Relaxed structures from a DFT study of HCl adsorbed on Al-terminated Al3Ta(110)

They can include metastable forms and reference structures, such as a clean host or a free molecule. Learned potentials proposed many of the starting structures, and made any amorphous part.

A slab (Al66ClHTa18), relaxed in rev-vdW-DF2 with the first 48 atoms held:
86
Lattice="10.8783 0 0 -2.7196 12.8247 0 0 0 25" pbc="T T F"
Al 1.36 2.138 6
Al 4.079 2.138 6
Al 6.799 2.138 6
Al 9.518 2.138 6
Al -1.36 6.412 6
Al 1.36 6.412 6
Al 4.079 6.412 6
Al 6.799 6.412 6
Al -1.36 10.687 6
Al 1.36 10.687 6
Al 4.079 10.687 6
Al 6.799 10.687 6
Al 0 0 7.36
Ta 2.72 0 7.36
Al 5.439 0 7.36
Ta 8.159 0 7.36
Ta 0 4.275 7.36
Al 2.72 4.275 7.36
Ta 5.439 4.275 7.36
Al 8.159 4.275 7.36
Al 0 8.55 7.36
Ta 2.72 8.55 7.36
Al 5.439 8.55 7.36
Ta 8.159 8.55 7.36
Al 1.36 2.138 8.72
Al 4.079 2.138 8.72
Al 6.799 2.138 8.72
Al 9.518 2.138 8.72
Al -1.36 6.412 8.72
Al 1.36 6.412 8.72
Al 4.079 6.412 8.72
Al 6.799 6.412 8.72
Al -1.36 10.687 8.72
Al 1.36 10.687 8.72
Al 4.079 10.687 8.72
Al 6.799 10.687 8.72
Ta 0 0 10.079
Al 2.72 0 10.079
Ta 5.439 0 10.079
Al 8.159 0 10.079
Al 0 4.275 10.079
Ta 2.72 4.275 10.079
Al 5.439 4.275 10.079
Ta 8.159 4.275 10.079
Ta 0 8.55 10.079
Al 2.72 8.55 10.079
Ta 5.439 8.55 10.079
Al 8.159 8.55 10.079
Al 1.359 2.137 11.407
Al 4.079 2.138 11.411
Al 6.799 2.138 11.412
Al 9.518 2.137 11.414
Al -1.36 6.412 11.412
Al 1.36 6.412 11.413
Al 4.08 6.413 11.412
Al 6.799 6.412 11.413
Al -1.36 10.687 11.408
Al 1.36 10.687 11.41
Al 4.079 10.688 11.413
Al 6.799 10.687 11.412
Ta 2.718 0 12.792
Ta 8.158 0 12.789
Ta 0 4.275 12.789
Ta 5.439 4.275 12.789
Ta 8.158 8.55 12.789
Ta 2.72 8.55 12.789
Al 5.439 0 13.004
Al 10.877 0 13.004
Al 2.72 4.277 13.005
Al 8.159 4.275 13.005
Al 0.001 8.548 13.005
Al 5.439 8.55 13.005
Al 1.355 2.143 14.04
Al 4.082 2.139 14.045
Al -1.364 10.682 14.041
Al 1.362 10.687 14.046
Al 6.799 2.137 14.052
Al 9.517 2.136 14.053
Al -1.36 6.412 14.051
Al 1.36 6.412 14.052
Al 4.079 6.413 14.051
Al 6.799 6.412 14.051
Al 4.08 10.688 14.052
Al 6.798 10.688 14.053
H 2.295 0.018 15.875
Cl 1.986 0.006 17.159

A slab (Al66ClHTa18), relaxed in rev-vdW-DF2 with the first 48 atoms held:
86
Lattice="10.8783 0 0 -2.7196 12.8247 0 0 0 25" pbc="T T F"
Al 1.36 2.138 6
Al 4.079 2.138 6
Al 6.799 2.138 6
Al 9.518 2.138 6
Al -1.36 6.412 6
Al 1.36 6.412 6
Al 4.079 6.412 6
Al 6.799 6.412 6
Al -1.36 10.687 6
Al 1.36 10.687 6
Al 4.079 10.687 6
Al 6.799 10.687 6
Al 0 0 7.36
Ta 2.72 0 7.36
Al 5.439 0 7.36
Ta 8.159 0 7.36
Ta 0 4.275 7.36
Al 2.72 4.275 7.36
Ta 5.439 4.275 7.36
Al 8.159 4.275 7.36
Al 0 8.55 7.36
Ta 2.72 8.55 7.36
Al 5.439 8.55 7.36
Ta 8.159 8.55 7.36
Al 1.36 2.138 8.72
Al 4.079 2.138 8.72
Al 6.799 2.138 8.72
Al 9.518 2.138 8.72
Al -1.36 6.412 8.72
Al 1.36 6.412 8.72
Al 4.079 6.412 8.72
Al 6.799 6.412 8.72
Al -1.36 10.687 8.72
Al 1.36 10.687 8.72
Al 4.079 10.687 8.72
Al 6.799 10.687 8.72
Ta 0 0 10.079
Al 2.72 0 10.079
Ta 5.439 0 10.079
Al 8.159 0 10.079
Al 0 4.275 10.079
Ta 2.72 4.275 10.079
Al 5.439 4.275 10.079
Ta 8.159 4.275 10.079
Ta 0 8.55 10.079
Al 2.72 8.55 10.079
Ta 5.439 8.55 10.079
Al 8.159 8.55 10.079
Al 1.36 2.138 11.409
Al 4.079 2.138 11.414
Al 6.799 2.137 11.412
Al 9.518 2.137 11.409
Al -1.36 6.412 11.407
Al 1.36 6.412 11.41
Al 4.079 6.412 11.412
Al 6.799 6.412 11.414
Al -1.36 10.687 11.413
Al 1.36 10.688 11.412
Al 4.079 10.687 11.413
Al 6.799 10.687 11.412
Ta 2.72 0 12.789
Ta 8.159 0 12.789
Ta -0.001 4.275 12.791
Ta 5.439 4.275 12.789
Ta 8.158 8.55 12.789
Ta 2.72 8.55 12.789
Al 5.439 0 13.005
Al 2.72 4.275 13.004
Al 8.158 4.275 13.005
Al 5.439 8.55 13.005
Al 0 8.552 13.006
Al -2.719 12.823 13.006
Al 1.362 2.136 14.044
Al 9.514 2.133 14.042
Al 1.363 6.414 14.044
Al 9.514 6.417 14.042
Al 4.08 2.138 14.052
Al 6.798 2.138 14.053
Al 4.08 6.412 14.052
Al 6.798 6.412 14.053
Al -1.36 10.687 14.052
Al 1.36 10.688 14.051
Al 4.079 10.687 14.051
Al 6.799 10.687 14.051
H -0.249 4.28 15.884
Cl -0.435 4.271 17.191

A slab (Al66ClHTa18), relaxed in rev-vdW-DF2 with the first 48 atoms held:
86
Lattice="10.8783 0 0 -2.7196 12.8247 0 0 0 25" pbc="T T F"
Al 1.36 2.138 6
Al 4.079 2.138 6
Al 6.799 2.138 6
Al 9.518 2.138 6
Al -1.36 6.412 6
Al 1.36 6.412 6
Al 4.079 6.412 6
Al 6.799 6.412 6
Al -1.36 10.687 6
Al 1.36 10.687 6
Al 4.079 10.687 6
Al 6.799 10.687 6
Al 0 0 7.36
Ta 2.72 0 7.36
Al 5.439 0 7.36
Ta 8.159 0 7.36
Ta 0 4.275 7.36
Al 2.72 4.275 7.36
Ta 5.439 4.275 7.36
Al 8.159 4.275 7.36
Al 0 8.55 7.36
Ta 2.72 8.55 7.36
Al 5.439 8.55 7.36
Ta 8.159 8.55 7.36
Al 1.36 2.138 8.72
Al 4.079 2.138 8.72
Al 6.799 2.138 8.72
Al 9.518 2.138 8.72
Al -1.36 6.412 8.72
Al 1.36 6.412 8.72
Al 4.079 6.412 8.72
Al 6.799 6.412 8.72
Al -1.36 10.687 8.72
Al 1.36 10.687 8.72
Al 4.079 10.687 8.72
Al 6.799 10.687 8.72
Ta 0 0 10.079
Al 2.72 0 10.079
Ta 5.439 0 10.079
Al 8.159 0 10.079
Al 0 4.275 10.079
Ta 2.72 4.275 10.079
Al 5.439 4.275 10.079
Ta 8.159 4.275 10.079
Ta 0 8.55 10.079
Al 2.72 8.55 10.079
Ta 5.439 8.55 10.079
Al 8.159 8.55 10.079
Al 1.36 2.138 11.412
Al 4.079 2.137 11.41
Al 6.799 2.138 11.407
Al 9.518 2.138 11.414
Al -1.36 6.412 11.412
Al 1.36 6.412 11.414
Al 4.079 6.412 11.409
Al 6.799 6.412 11.409
Al -1.36 10.687 11.413
Al 1.359 10.687 11.412
Al 4.079 10.687 11.413
Al 6.799 10.688 11.412
Ta 2.719 0 12.789
Ta 8.159 0 12.789
Ta 0 4.275 12.789
Ta 5.44 4.275 12.791
Ta 2.719 8.55 12.789
Ta 8.159 8.55 12.789
Al 0 0 13.005
Al 2.719 4.275 13.004
Al 8.16 4.275 13.004
Al 0 8.55 13.005
Al 5.438 8.552 13.006
Al 2.719 12.823 13.005
Al 4.076 2.136 14.044
Al 6.803 2.133 14.041
Al 4.076 6.414 14.044
Al 6.803 6.417 14.042
Al 1.359 2.138 14.052
Al 9.519 2.138 14.053
Al -1.359 6.412 14.053
Al 1.359 6.412 14.052
Al -1.36 10.687 14.051
Al 1.36 10.687 14.051
Al 4.079 10.687 14.052
Al 6.798 10.688 14.051
H 5.694 4.272 15.886
Cl 5.894 4.282 17.191

A slab (Al66ClHTa18), relaxed in rev-vdW-DF2 with the first 48 atoms held:
86
Lattice="10.8783 0 0 -2.7196 12.8247 0 0 0 25" pbc="T T F"
Al 1.36 2.138 6
Al 4.079 2.138 6
Al 6.799 2.138 6
Al 9.518 2.138 6
Al -1.36 6.412 6
Al 1.36 6.412 6
Al 4.079 6.412 6
Al 6.799 6.412 6
Al -1.36 10.687 6
Al 1.36 10.687 6
Al 4.079 10.687 6
Al 6.799 10.687 6
Al 0 0 7.36
Ta 2.72 0 7.36
Al 5.439 0 7.36
Ta 8.159 0 7.36
Ta 0 4.275 7.36
Al 2.72 4.275 7.36
Ta 5.439 4.275 7.36
Al 8.159 4.275 7.36
Al 0 8.55 7.36
Ta 2.72 8.55 7.36
Al 5.439 8.55 7.36
Ta 8.159 8.55 7.36
Al 1.36 2.138 8.72
Al 4.079 2.138 8.72
Al 6.799 2.138 8.72
Al 9.518 2.138 8.72
Al -1.36 6.412 8.72
Al 1.36 6.412 8.72
Al 4.079 6.412 8.72
Al 6.799 6.412 8.72
Al -1.36 10.687 8.72
Al 1.36 10.687 8.72
Al 4.079 10.687 8.72
Al 6.799 10.687 8.72
Ta 0 0 10.079
Al 2.72 0 10.079
Ta 5.439 0 10.079
Al 8.159 0 10.079
Al 0 4.275 10.079
Ta 2.72 4.275 10.079
Al 5.439 4.275 10.079
Ta 8.159 4.275 10.079
Ta 0 8.55 10.079
Al 2.72 8.55 10.079
Ta 5.439 8.55 10.079
Al 8.159 8.55 10.079
Al 1.359 2.137 11.412
Al 4.079 2.138 11.413
Al 6.799 2.138 11.412
Al 9.518 2.137 11.413
Al -1.36 6.412 11.412
Al 1.36 6.412 11.408
Al 4.079 6.412 11.41
Al 6.799 6.412 11.414
Al -1.36 10.687 11.414
Al 1.36 10.687 11.407
Al 4.079 10.688 11.411
Al 6.799 10.687 11.412
Ta 2.719 0 12.789
Ta 8.159 0 12.789
Ta 0 4.275 12.789
Ta 5.439 4.275 12.789
Ta 8.158 8.55 12.789
Ta 2.718 8.55 12.792
Al 0 0 13.005
Al 5.44 0.002 13.005
Al 2.72 4.273 13.006
Al 8.159 4.275 13.005
Al -0.001 8.55 13.004
Al 5.44 8.55 13.004
Al 1.355 6.407 14.042
Al 4.081 6.412 14.045
Al 1.355 10.693 14.041
Al 4.082 10.689 14.045
Al 1.36 2.137 14.051
Al 4.079 2.138 14.052
Al 6.799 2.138 14.051
Al 9.518 2.138 14.051
Al 6.799 6.413 14.052
Al 9.517 6.413 14.053
Al -1.361 10.687 14.053
Al 6.799 10.687 14.052
H 2.338 8.571 15.877
Cl 2.054 8.572 17.167
